Relaxed structures from a DFT study of these cases:
- an N vacancy with added H near the interface of Si3N4 on Si(001)
- an N vacancy near the interface of Si3N4 on Si(001)

They can include metastable forms and reference structures, such as a clean host or a free molecule. Learned potentials proposed many of the starting structures, and made any amorphous part.

A periodic cell (H19N71Si163, charge +2), relaxed in r2SCAN:
253
Lattice="11.5491 0 0 0 11.5491 0 0.5542 0.4135 28.1478" pbc="T T T"
N 6.86 3.516 0.026
Si 6.568 8.937 0.041
N 11.408 4.997 0.079
N 6.575 10.629 0.135
H 0.09 5.974 0.225
N 4.036 3.916 0.466
N 4.164 0.208 0.578
Si 9.723 0.435 0.803
Si 9.93 4.529 0.963
Si 9.716 8.449 0.973
Si 2.475 3.444 1.134
Si 5.64 3.787 1.21
Si 2.554 11.515 1.237
Si 2.808 7.722 1.328
Si 5.653 11.404 1.414
Si 5.208 7.826 1.543
Si 9.963 2.354 2.23
Si 2.118 5.659 2.344
Si 9.763 6.367 2.375
Si 5.879 5.799 2.507
Si 9.623 10.181 2.499
Si 5.991 1.912 2.584
Si 2.154 9.63 2.585
Si 2.261 1.805 2.712
Si 5.71 9.663 2.937
Si 8.029 2.166 3.734
Si 0.177 6.05 3.697
Si 0.198 2.15 3.794
Si 7.866 6.048 3.77
Si 0.087 9.887 3.772
Si 3.958 5.771 3.886
Si 7.81 9.857 3.964
Si 4.141 1.938 4.056
Si 3.828 9.745 4.224
Si 0.17 4.115 5.123
Si 7.918 4.084 5.128
Si 0.154 7.925 5.146
Si 0.153 0.23 5.201
Si 7.883 0.279 5.236
Si 7.843 7.884 5.246
Si 4.036 3.932 5.312
Si 3.946 7.696 5.321
Si 3.994 0.128 5.5
Si 9.814 4.075 6.529
Si 9.796 0.198 6.606
Si 2.051 4.048 6.571
Si 6.009 4.048 6.571
Si 2.007 7.867 6.61
Si 5.92 7.852 6.603
Si 9.794 7.875 6.558
Si 1.998 0.221 6.69
Si 5.999 0.203 6.689
Si 9.796 2.165 7.928
Si 2.024 2.167 7.991
Si 5.96 2.16 7.988
Si 5.954 5.946 7.974
Si 2.044 5.951 7.964
Si 9.795 5.967 7.951
Si 2.057 9.787 7.972
Si 5.959 9.772 7.974
Si 9.797 9.79 7.951
Si 3.99 2.179 9.298
Si 7.891 2.175 9.324
Si 3.991 5.988 9.294
Si 7.87 5.982 9.332
Si 11.695 5.966 9.345
Si 4.003 9.799 9.301
Si 7.872 9.77 9.332
Si 11.701 9.773 9.349
Si 11.67 2.176 9.354
Si 3.998 0.205 10.592
Si 7.872 0.203 10.605
Si 11.705 0.2 10.627
Si 3.978 4.094 10.679
Si 7.862 4.085 10.726
Si 11.701 4.086 10.743
Si 3.999 7.883 10.7
Si 7.865 7.871 10.745
Si 11.719 7.857 10.748
Si 5.924 0.248 11.921
Si 2.088 0.234 11.96
Si 5.888 4.116 12.045
Si 9.78 11.701 11.965
Si 2.093 4.114 12.096
Si 9.78 4.106 12.098
Si 9.789 7.843 12.114
Si 2.103 7.884 12.127
Si 5.901 7.893 12.095
Si 2.128 2.133 13.348
Si 5.856 2.144 13.307
Si 9.788 2.081 13.264
Si 5.939 9.919 13.307
Si 9.794 9.811 13.381
Si 2.057 9.902 13.353
Si 5.893 5.97 13.521
Si 2.136 5.977 13.583
Si 9.793 5.969 13.58
Si 7.823 2.039 14.524
Si 11.709 2.043 14.591
Si 4.002 10.116 14.632
Si 7.837 9.774 14.688
Si 4 2.22 14.802
Si 11.704 9.859 14.767
Si 7.801 5.888 14.906
Si 11.752 5.994 14.955
Si 4.049 6.021 15.053
Si 7.802 11.748 15.933
Si 7.876 3.775 16.048
Si 11.736 3.846 16.047
Si 4.098 8.275 15.98
Si 11.594 0.257 16.102
Si 7.754 7.896 16.149
Si 3.883 0.36 16.227
Si 11.828 8.021 16.249
Si 4.077 3.948 16.456
Si 9.804 3.17 17.239
H 9.587 9.803 17.168
Si 9.623 0.701 17.333
Si 9.727 8.311 17.31
Si 2.341 8.712 17.423
Si 5.954 11.732 17.398
Si 1.982 3.275 17.459
Si 5.883 8.559 17.471
Si 6.183 3.253 17.623
Si 1.784 0.393 17.701
N 6.046 10.163 18.182
H 1.413 5.39 18.289
N 2.089 10.249 18.307
N 6.262 1.583 18.439
N 2.72 7.415 18.559
N 5.62 7.392 18.733
N 9.776 4.018 18.822
H 6.37 6.713 18.835
N 6.643 4.351 18.941
N 1.338 4.54 18.863
H 11.574 7.179 18.94
H 6.764 10.13 18.918
N 4.005 5.092 19.44
Si 4.159 6.833 19.413
N 11.104 9.882 19.482
Si 9.863 11.124 19.466
Si 1.334 7.382 19.601
Si 9.806 8.681 19.618
Si 8.215 4.07 19.658
Si 11.279 4.198 19.696
Si 1.224 10.15 19.835
Si 0.627 1.166 20.098
N 8.69 10.007 20.107
Si 6.42 1.681 20.207
Si 5.371 4.291 20.187
Si 2.495 4.892 20.312
N 10.524 0.756 20.466
N 0.513 2.851 20.497
N 7.834 2.614 20.592
N 1.625 8.737 20.61
H 9.919 1.539 20.698
N 5.113 2.694 20.705
N 1.742 6.322 20.827
H 4.006 10.259 20.888
N 1.556 11.484 20.933
N 9.312 7.722 20.989
H 6.122 8.641 21.048
N 8.416 5.033 21.077
N 10.981 5.007 21.212
N 4.157 7.159 21.19
N 6.01 0.537 21.488
H 6.536 5.786 21.589
Si 2.592 7.721 21.567
Si 8.343 9.166 21.612
N 5.797 5.097 21.654
Si 9.625 6.119 21.677
N 3.106 4.347 21.823
N 6.619 9.173 21.761
N 4.004 10.369 21.904
Si 11.288 3.427 21.97
Si 8.319 3.571 21.978
Si 4.913 1.767 22.159
Si 4.312 5.698 22.223
Si 5.718 10.547 22.298
Si 2.676 11.436 22.298
N 3.207 1.538 22.378
N 9.812 2.763 22.351
H 11.617 8.766 22.528
Si 2.539 3.062 22.84
H 11.052 11.501 22.805
N 11.33 7.95 23.058
N 0.846 2.978 23.153
N 2.437 8.051 23.154
N 8.977 9.501 23.233
N 9.325 6.376 23.413
N 8.016 3.776 23.687
N 8.245 0.913 23.843
N 5.469 2.014 23.814
Si 9.837 8.052 23.835
N 10.915 11.474 23.816
Si 9.129 2.382 23.877
N 4.239 5.917 23.92
N 2.135 10.803 23.867
Si 1.118 7.402 23.954
N 6.07 10.802 24.006
N 1.373 5.756 24.072
Si 9.247 11.047 24.175
H 4.468 7.898 24.257
Si 6.612 0.86 24.443
N 3.09 3.499 24.378
Si 2.692 9.21 24.367
H 0.61 5.238 24.498
Si 8.411 5.292 24.47
Si 2.838 5.177 24.741
N 4.328 8.79 24.722
Si 12.006 2.715 24.801
Si 0.811 11.504 24.793
N 7.065 6.271 24.881
N 10.302 2.484 25.042
Si 5.517 5.609 25.022
Si 4.484 2.767 25.067
Si 5.583 9.748 25.295
N 1.417 8.392 25.358
N 1.303 1.461 25.522
N 10.108 8.367 25.563
N 5.251 4.11 25.792
N 11.967 4.056 25.869
N 8.823 10.815 25.855
N 9.126 4.844 26.004
N 6.596 0.989 26.189
Si 10.328 3.69 26.228
N 11.894 10.685 26.167
N 3.937 1.703 26.31
N 6.999 8.818 26.286
Si 11.671 9.005 26.28
Si 6.789 7.051 26.441
Si 8.832 9.203 26.355
N 2.824 5.318 26.479
N 4.777 10.555 26.536
N 5.215 6.49 26.57
Si 2.315 1.694 26.929
Si 5.053 0.614 26.999
H 4.064 10.013 27.005
Si 8.021 11.918 27.028
Si 1.425 4.55 27.139
Si 4.451 5.039 27.067
H 10.295 3.233 27.619
Si 8.593 5.056 27.669
N 7.813 6.562 27.685
Si 12.011 11.046 27.841
N 9.057 1.308 27.899
N 2.063 3.16 27.926
H 2.98 8.319 28.046
N 11.614 9.218 28.05
N 2.043 11.869 27.999
H 7.74 2.958 28.109
H 8.406 7.29 28.071
N 8.85 8.987 28.069

A periodic cell (H19N71Si163, charge +2), relaxed in r2SCAN:
253
Lattice="11.5491 0 0 0 11.5491 0 0.5542 0.4135 28.1478" pbc="T T T"
N 6.849 3.513 0.025
N 11.394 5.006 0.066
Si 6.57 8.935 0.074
N 6.563 10.625 0.136
H 0.101 5.97 0.247
N 4.032 3.926 0.468
N 4.16 0.21 0.579
Si 9.716 0.44 0.817
Si 9.928 4.53 0.975
Si 9.716 8.442 0.999
Si 2.471 3.456 1.146
Si 5.636 3.79 1.218
Si 2.55 11.514 1.247
Si 2.804 7.727 1.326
Si 5.647 11.408 1.425
Si 5.199 7.825 1.555
Si 9.966 2.36 2.224
Si 2.114 5.666 2.34
Si 9.761 6.366 2.374
Si 5.877 5.801 2.511
Si 9.618 10.195 2.493
Si 5.987 1.916 2.584
Si 2.154 9.636 2.581
Si 2.259 1.806 2.707
Si 5.707 9.672 2.938
Si 8.029 2.171 3.726
Si 0.175 6.06 3.7
Si 0.196 2.157 3.793
Si 7.863 6.053 3.772
Si 0.089 9.892 3.77
Si 3.954 5.778 3.885
Si 7.812 9.855 3.961
Si 4.136 1.942 4.055
Si 3.828 9.741 4.224
Si 0.171 4.121 5.112
Si 7.916 4.089 5.118
Si 0.152 7.935 5.14
Si 0.153 0.235 5.192
Si 7.88 0.284 5.222
Si 7.84 7.892 5.241
Si 4.032 3.939 5.301
Si 3.935 7.707 5.318
Si 3.989 0.135 5.489
Si 9.813 4.08 6.517
Si 9.796 0.202 6.592
Si 2.049 4.051 6.563
Si 6.004 4.052 6.558
Si 2.005 7.864 6.61
Si 5.916 7.856 6.597
Si 9.793 7.879 6.552
Si 1.998 0.223 6.683
Si 5.997 0.209 6.674
Si 9.794 2.171 7.909
Si 9.792 5.973 7.937
Si 9.789 9.797 7.94
Si 2.021 2.174 7.98
Si 5.957 2.167 7.972
Si 2.037 5.954 7.959
Si 5.949 5.953 7.958
Si 2.049 9.791 7.965
Si 5.953 9.784 7.961
Si 3.989 2.181 9.285
Si 7.89 2.175 9.303
Si 11.667 2.178 9.339
Si 3.991 5.989 9.285
Si 7.864 5.981 9.314
Si 11.691 5.964 9.332
Si 4.001 9.811 9.29
Si 7.865 9.787 9.323
Si 11.697 9.782 9.338
Si 3.997 0.217 10.588
Si 7.87 0.222 10.604
Si 11.694 0.209 10.619
Si 3.981 4.096 10.668
Si 7.858 4.086 10.701
Si 11.69 4.09 10.729
Si 3.996 7.893 10.685
Si 7.845 7.878 10.715
Si 11.702 7.86 10.728
Si 2.082 0.242 11.948
Si 5.923 0.263 11.921
Si 5.896 4.107 12.03
Si 9.782 11.713 11.965
Si 2.087 4.117 12.072
Si 9.771 4.098 12.076
Si 2.094 7.897 12.098
Si 5.897 7.908 12.085
Si 9.765 7.851 12.076
Si 2.127 2.147 13.337
Si 9.787 2.096 13.275
Si 5.858 2.157 13.325
Si 2.043 9.909 13.337
Si 5.942 9.937 13.306
Si 9.766 9.806 13.356
Si 2.118 5.986 13.546
Si 5.899 5.97 13.489
Si 9.74 5.977 13.527
Si 7.834 2.033 14.536
Si 11.726 2.059 14.596
Si 3.993 10.109 14.606
Si 7.842 9.783 14.691
Si 11.679 9.837 14.724
Si 3.981 2.243 14.8
Si 7.786 5.895 14.902
Si 11.703 6.032 14.869
Si 4.046 6.045 14.994
Si 7.853 3.778 16.047
Si 11.615 3.92 15.993
Si 4.128 8.266 15.951
Si 7.817 11.75 15.96
Si 7.745 7.902 16.147
Si 11.554 11.783 16.053
Si 3.928 0.369 16.203
Si 11.802 8 16.216
Si 4.113 3.997 16.445
H 9.595 9.804 17.183
Si 9.771 3.195 17.271
Si 9.718 8.307 17.302
Si 9.642 0.721 17.366
Si 1.901 4.09 17.379
Si 2.341 8.582 17.353
Si 5.975 11.729 17.397
Si 5.886 8.557 17.474
Si 1.839 11.739 17.49
Si 6.195 3.254 17.647
N 2.091 10.142 18.22
N 6.023 10.162 18.199
N 6.256 1.585 18.449
N 2.743 7.368 18.544
N 5.634 7.389 18.738
N 9.782 4.049 18.838
H 6.387 6.712 18.832
N 1.342 4.563 18.93
H 11.576 7.162 18.926
H 6.756 10.126 18.919
N 6.651 4.351 18.957
N 4.02 5.079 19.442
Si 4.177 6.817 19.412
N 11.108 9.865 19.449
Si 9.88 11.119 19.497
Si 1.349 7.296 19.569
Si 9.797 8.661 19.613
Si 8.225 4.075 19.677
Si 11.302 4.227 19.704
Si 1.223 10.046 19.712
Si 0.598 1.223 19.992
N 8.713 10.003 20.127
Si 6.428 1.676 20.213
Si 5.377 4.283 20.202
H 2.62 11.785 20.225
Si 2.494 4.885 20.294
N 0.454 2.837 20.508
N 10.624 0.643 20.574
N 7.837 2.609 20.594
N 1.645 8.707 20.567
N 5.114 2.682 20.714
N 1.768 11.517 20.738
N 1.741 6.304 20.851
H 10.063 1.399 20.981
N 9.316 7.711 20.993
H 6.143 8.649 21.039
H 3.988 10.092 20.981
N 8.418 5.024 21.101
N 10.98 5.003 21.238
N 4.152 7.15 21.189
N 6.022 0.531 21.498
H 6.543 5.767 21.615
Si 2.578 7.693 21.565
Si 8.361 9.153 21.63
N 5.795 5.086 21.667
Si 9.628 6.112 21.701
N 3.109 4.328 21.81
N 6.637 9.166 21.765
Si 11.273 3.42 21.983
Si 8.323 3.553 21.989
N 4.038 10.353 21.964
Si 4.94 1.77 22.178
Si 4.308 5.686 22.228
N 9.807 2.715 22.348
Si 5.76 10.543 22.322
N 3.219 1.523 22.386
Si 2.759 11.418 22.419
H 11.601 8.777 22.563
Si 2.54 3.066 22.844
H 11.03 11.506 22.821
N 0.848 2.962 23.148
N 11.319 7.941 23.062
N 2.42 8.062 23.144
N 8.98 9.491 23.246
N 9.326 6.369 23.43
N 8.031 3.765 23.692
N 5.474 2.009 23.828
N 10.908 11.462 23.832
N 8.245 0.904 23.854
Si 9.131 2.369 23.893
N 4.233 5.916 23.919
Si 9.835 8.041 23.863
N 2.116 10.791 23.887
Si 1.111 7.395 23.955
N 6.084 10.795 24.023
N 1.376 5.75 24.063
H 4.478 7.899 24.244
Si 9.239 11.035 24.2
N 3.093 3.495 24.376
Si 2.692 9.18 24.392
Si 6.617 0.855 24.469
H 0.617 5.236 24.509
Si 8.411 5.281 24.489
Si 2.838 5.176 24.748
N 4.332 8.783 24.723
Si 12.013 2.717 24.806
Si 0.789 11.51 24.825
N 7.064 6.263 24.883
N 10.312 2.482 25.042
Si 5.513 5.612 25.028
Si 4.484 2.767 25.084
Si 5.589 9.736 25.316
N 1.41 8.383 25.362
N 1.308 1.461 25.524
N 10.107 8.364 25.579
N 5.246 4.114 25.795
N 11.973 4.063 25.86
N 8.815 10.806 25.867
N 9.126 4.828 26.013
N 6.593 0.992 26.201
Si 10.337 3.684 26.241
N 11.891 10.677 26.184
N 3.934 1.699 26.312
N 6.995 8.812 26.286
Si 11.67 8.998 26.306
Si 6.788 7.048 26.448
Si 8.825 9.195 26.377
N 2.822 5.323 26.478
N 4.759 10.558 26.526
N 5.21 6.495 26.566
Si 2.314 1.695 26.946
Si 5.048 0.611 27.013
H 4.086 10.003 27.039
Si 8.017 11.918 27.05
Si 1.421 4.554 27.144
Si 4.447 5.047 27.076
H 10.334 3.215 27.622
Si 8.592 5.045 27.684
N 7.819 6.555 27.68
N 9.06 1.315 27.893
N 2.062 3.165 27.925
Si 12.006 11.05 27.864
H 2.988 8.332 28.04
N 2.043 11.867 27.999
H 7.735 2.956 28.123
H 8.398 7.283 28.088
N 8.847 8.981 28.083
N 11.612 9.214 28.064

A periodic cell (H19N71Si163, charge +2), relaxed in r2SCAN:
253
Lattice="11.5491 0 0 0 11.5491 0 0.5542 0.4135 28.1478" pbc="T T T"
N 6.86 3.515 0.028
N 11.405 5.007 0.072
Si 6.575 8.936 0.062
N 6.571 10.626 0.132
H 0.109 5.973 0.247
N 4.041 3.924 0.469
N 4.167 0.208 0.577
Si 9.723 0.444 0.808
Si 9.934 4.535 0.974
Si 9.722 8.449 0.991
Si 2.48 3.453 1.145
Si 5.644 3.79 1.218
Si 2.558 11.512 1.244
Si 2.81 7.724 1.325
Si 5.655 11.406 1.421
Si 5.206 7.826 1.549
Si 9.97 2.361 2.22
Si 2.121 5.663 2.34
Si 9.767 6.372 2.372
Si 5.882 5.803 2.51
Si 9.625 10.198 2.49
Si 5.992 1.914 2.582
Si 2.16 9.633 2.58
Si 2.265 1.803 2.706
Si 5.712 9.671 2.935
Si 8.034 2.17 3.724
Si 0.18 6.059 3.699
Si 0.199 2.155 3.79
Si 7.868 6.053 3.77
Si 0.093 9.89 3.768
Si 3.959 5.777 3.885
Si 7.817 9.854 3.958
Si 4.141 1.94 4.055
Si 3.833 9.739 4.223
Si 0.171 4.119 5.11
Si 7.918 4.088 5.116
Si 0.154 7.933 5.139
Si 0.155 0.234 5.19
Si 7.883 0.282 5.221
Si 7.843 7.892 5.24
Si 4.035 3.937 5.301
Si 3.939 7.705 5.319
Si 3.992 0.133 5.489
Si 9.813 4.079 6.517
Si 9.797 0.2 6.592
Si 2.049 4.049 6.56
Si 6.007 4.05 6.558
Si 2.006 7.862 6.609
Si 5.92 7.853 6.598
Si 9.795 7.877 6.552
Si 1.999 0.221 6.681
Si 6 0.207 6.675
Si 9.792 2.169 7.91
Si 9.79 5.971 7.938
Si 9.789 9.795 7.94
Si 2.019 2.172 7.978
Si 5.958 2.165 7.973
Si 5.951 5.949 7.961
Si 2.034 5.951 7.957
Si 2.049 9.789 7.963
Si 5.955 9.781 7.962
Si 3.987 2.179 9.283
Si 7.889 2.173 9.307
Si 11.665 2.176 9.339
Si 3.988 5.985 9.281
Si 7.864 5.977 9.322
Si 11.688 5.961 9.333
Si 4 9.808 9.288
Si 7.865 9.784 9.325
Si 11.696 9.78 9.338
Si 3.992 0.214 10.585
Si 7.865 0.218 10.607
Si 11.691 0.207 10.618
Si 3.975 4.094 10.666
Si 7.86 4.081 10.711
Si 11.684 4.087 10.731
Si 3.991 7.888 10.681
Si 7.842 7.876 10.722
Si 11.7 7.857 10.729
Si 2.079 0.241 11.946
Si 5.915 0.261 11.921
Si 5.888 4.105 12.028
Si 9.779 11.71 11.965
Si 2.081 4.113 12.072
Si 9.773 4.088 12.092
Si 9.765 7.848 12.081
Si 2.091 7.893 12.097
Si 5.887 7.905 12.084
Si 2.12 2.144 13.338
Si 9.787 2.081 13.291
Si 5.848 2.155 13.322
Si 2.04 9.906 13.332
Si 5.92 9.935 13.307
Si 9.761 9.806 13.358
Si 2.116 5.981 13.545
Si 5.895 5.967 13.488
Si 9.739 5.976 13.539
Si 7.82 2.031 14.534
Si 11.731 2.035 14.615
Si 3.973 10.127 14.619
Si 7.824 9.776 14.678
Si 11.679 9.842 14.721
Si 3.974 2.252 14.799
Si 7.778 5.888 14.905
Si 11.709 6.014 14.879
Si 4.041 6.032 14.993
Si 4.112 8.263 15.937
Si 7.779 11.738 15.943
Si 11.619 3.9 16.002
Si 7.853 3.774 16.051
Si 7.725 7.903 16.141
Si 11.569 11.758 16.09
Si 3.884 0.393 16.217
Si 11.757 8.007 16.208
Si 4.114 3.993 16.454
H 9.574 9.801 17.171
Si 9.609 0.705 17.322
Si 9.769 3.177 17.271
Si 9.689 8.307 17.308
Si 2.3 8.505 17.321
Si 1.906 4.041 17.392
Si 5.943 11.738 17.4
Si 5.861 8.551 17.469
Si 1.804 0.362 17.604
Si 6.199 3.253 17.651
N 5.933 10.163 18.21
N 2.181 10.189 18.326
N 6.257 1.583 18.45
N 2.727 7.361 18.548
H 3.164 10.281 18.613
N 5.617 7.379 18.727
N 9.797 4.012 18.846
H 6.378 6.711 18.826
N 1.349 4.546 18.931
H 11.566 7.146 18.93
N 6.66 4.348 18.958
H 6.628 10.126 18.966
N 4.022 5.067 19.438
Si 4.17 6.801 19.418
N 11.136 9.88 19.385
Si 9.877 11.121 19.427
Si 1.333 7.284 19.585
Si 9.818 8.666 19.609
Si 8.234 4.066 19.679
Si 11.319 4.196 19.714
Si 1.192 10.097 19.895
Si 0.663 1.187 20.131
N 8.741 10.004 20.114
Si 6.431 1.675 20.222
Si 5.385 4.281 20.205
Si 2.499 4.863 20.302
N 10.57 0.739 20.422
N 0.51 2.834 20.545
N 7.846 2.605 20.599
N 1.629 8.677 20.58
H 9.971 1.516 20.698
N 5.126 2.686 20.717
N 1.752 6.287 20.852
H 4.036 10.225 20.908
N 1.584 11.456 20.905
N 9.338 7.713 20.984
N 8.427 5.024 21.095
H 6.14 8.621 21.061
N 10.991 4.996 21.232
N 4.157 7.144 21.183
N 6.018 0.526 21.492
H 6.55 5.779 21.608
Si 2.586 7.681 21.575
Si 8.372 9.161 21.621
N 5.806 5.094 21.663
Si 9.642 6.109 21.694
N 3.125 4.329 21.819
N 6.646 9.175 21.751
N 4.024 10.356 21.919
Si 11.288 3.424 22.001
Si 8.331 3.558 21.994
Si 4.922 1.76 22.171
Si 4.315 5.679 22.231
Si 5.742 10.538 22.314
Si 2.7 11.424 22.315
N 3.208 1.529 22.369
N 9.817 2.733 22.356
H 11.622 8.793 22.596
Si 2.547 3.058 22.848
H 11.056 11.498 22.813
N 11.335 7.942 23.066
N 2.435 8.053 23.15
N 0.855 2.974 23.169
N 8.995 9.494 23.235
N 9.336 6.37 23.422
N 8.03 3.768 23.696
N 8.251 0.905 23.847
N 5.473 2.004 23.819
N 10.922 11.469 23.822
Si 9.138 2.37 23.894
N 4.244 5.915 23.921
Si 9.846 8.043 23.857
N 2.137 10.797 23.862
Si 1.125 7.396 23.966
N 6.086 10.792 24.013
N 1.383 5.75 24.072
Si 9.254 11.042 24.191
H 4.477 7.89 24.256
N 3.104 3.495 24.379
Si 2.701 9.202 24.375
Si 6.62 0.852 24.457
H 0.626 5.234 24.516
Si 8.419 5.284 24.486
N 4.339 8.786 24.713
Si 12.016 2.713 24.818
Si 2.847 5.172 24.75
Si 0.819 11.505 24.804
N 7.073 6.268 24.88
Si 5.525 5.609 25.027
N 10.313 2.48 25.051
Si 4.493 2.764 25.08
Si 5.593 9.738 25.307
N 1.425 8.392 25.362
N 1.318 1.459 25.526
N 10.115 8.367 25.574
N 5.258 4.111 25.794
N 11.976 4.06 25.87
N 8.827 10.809 25.86
N 9.133 4.835 26.012
N 6.6 0.987 26.192
Si 10.339 3.685 26.243
N 11.904 10.683 26.171
N 3.944 1.701 26.315
N 7.004 8.814 26.284
Si 11.681 9.005 26.297
Si 6.796 7.051 26.445
Si 8.835 9.199 26.371
N 2.831 5.32 26.481
N 4.77 10.555 26.526
N 5.22 6.492 26.566
Si 2.324 1.695 26.943
Si 5.057 0.609 27.009
H 4.082 10.005 27.024
Si 8.024 11.919 27.041
Si 1.429 4.553 27.148
Si 4.457 5.043 27.074
H 10.327 3.222 27.627
Si 8.599 5.051 27.682
N 7.824 6.559 27.682
N 9.061 1.317 27.891
N 2.069 3.164 27.929
Si 12.013 11.055 27.85
H 2.99 8.327 28.041
N 2.051 11.867 27.999
H 7.747 2.958 28.123
H 8.408 7.288 28.081
N 8.854 8.984 28.078
N 11.617 9.223 28.057
